Relaxed structures: InAs/In0.625Al0.375As on In0.75Al0.25As(001)

Each layer is strained to the substrate's lattice, and an alloy is one quasirandom cell.

Bulk In0.625Al0.375As, strained in its (001) plane (In0.625Al0.375As), relaxed in r2SCAN+rVV10:
{"group": "Pm", "cell": {"a": 8.458, "b": 8.458, "c": 11.72, "beta": 90.0}, "sites": [["Al", "1a", 0.5034, 0, 0.5671], ["Al", "1a", 0.5039, 0, 0.0578], ["Al", "1a", 0.9959, 0, 0.5663], ["Al", "1b", 0.5038, 0.5, 0.5679], ["Al", "2c", 0.746, 0.2462, 0.8081], ["As", "1a", 0.2496, 0, 0.6725], ["As", "1a", 0.263, 0, 0.1774], ["As", "1a", 0.737, 0, 0.182], ["As", "1a", 0.7495, 0, 0.6872], ["As", "1b", 0.25, 0.5, 0.1873], ["As", "1b", 0.2622, 0.5, 0.6823], ["As", "1b", 0.7363, 0.5, 0.6968], ["As", "1b", 0.7502, 0.5, 0.1922], ["As", "2c", 0.5012, 0.25, 0.4553], ["As", "2c", 0.5122, 0.2371, 0.935], ["As", "2c", 0.9883, 0.2501, 0.9251], ["As", "2c", 0.9993, 0.237, 0.4453], ["In", "1a", 0.9964, 0, 0.0576], ["In", "1b", 0.5038, 0.5, 0.0579], ["In", "1b", 0.9949, 0.5, 0.5671], ["In", "1b", 0.9963, 0.5, 0.0578], ["In", "2c", 0.2543, 0.2455, 0.8082], ["In", "2c", 0.2548, 0.2456, 0.3166], ["In", "2c", 0.7457, 0.2455, 0.3177]]}

A superlattice of the two layers (7 Al, 48 As and 41 In atoms), relaxed in r2SCAN:
96
Lattice="8.4584 0 0 0 8.4584 0 0 0 36.1997" pbc="T T T"
In 0.011 0 0.824
In 4.219 0 0.875
In 0.012 4.229 0.87
In 4.219 4.229 0.881
As 2.102 0 2.406
As 6.358 0 2.384
As 2.113 4.229 2.426
As 6.348 4.229 2.402
In 6.349 2.11 3.939
In 6.349 6.349 3.939
In 2.112 2.109 3.956
In 2.112 6.349 3.956
As 4.235 2.112 5.486
As 8.455 2.114 5.493
As 4.235 6.346 5.486
As 8.455 6.345 5.493
In 4.232 0 7.032
In 8.457 0 7.034
In 4.232 4.229 7.03
In 8.457 4.229 7.034
As 2.115 0 8.571
As 6.345 0 8.575
As 2.115 4.229 8.575
As 6.345 4.229 8.579
In 2.112 2.112 10.117
In 6.348 2.112 10.118
In 2.112 6.346 10.117
In 6.347 6.346 10.118
As 0 2.104 11.668
As 4.23 2.112 11.652
As 4.23 6.347 11.652
As 0 6.355 11.668
In 4.231 0 13.196
In 8.457 0 13.234
In 4.231 4.229 13.186
In 8.457 4.229 13.193
As 2.118 4.229 14.722
As 6.341 4.229 14.729
As 2.134 0 14.76
As 6.324 0 14.767
In 2.137 2.131 16.282
In 6.321 2.131 16.292
In 2.137 6.327 16.282
In 6.321 6.327 16.292
As 0.005 2.112 17.79
As 0.005 6.347 17.79
As 4.223 2.21 17.874
As 4.223 6.249 17.874
In 0.01 0 19.328
In 4.22 0 19.319
In 0.009 4.229 19.321
Al 4.219 4.229 19.285
As 2.234 4.229 20.746
As 6.224 4.229 20.707
As 6.341 0 20.841
As 2.118 0 20.877
In 6.303 2.157 22.31
In 6.303 6.302 22.31
In 2.158 2.155 22.361
In 2.158 6.303 22.361
As 8.435 2.227 23.825
As 8.435 6.231 23.825
As 4.257 2.116 23.948
As 4.257 6.343 23.948
In 8.406 0 25.243
Al 4.266 4.229 25.247
Al 8.415 4.229 25.236
Al 4.268 0 25.256
As 2.111 4.229 26.461
As 2.218 0 26.58
As 6.339 4.229 26.646
As 6.225 0 26.764
Al 6.309 2.15 28.049
Al 6.309 6.308 28.049
In 2.154 2.155 28.051
In 2.154 6.303 28.051
As 8.357 2.117 29.404
As 8.357 6.342 29.404
As 4.337 2.233 29.532
As 4.337 6.226 29.532
In 4.271 0 30.947
In 8.416 0 30.942
In 8.418 4.229 30.95
Al 4.27 4.229 30.979
As 2.208 4.229 32.344
As 2.112 0 32.427
As 6.248 4.229 32.439
As 6.345 0 32.525
In 2.134 2.137 33.944
In 2.134 6.321 33.944
In 6.328 2.138 34.015
In 6.328 6.32 34.015
As 0.021 2.137 35.5
As 4.21 2.118 35.54
As 0.021 6.322 35.5
As 4.21 6.34 35.54
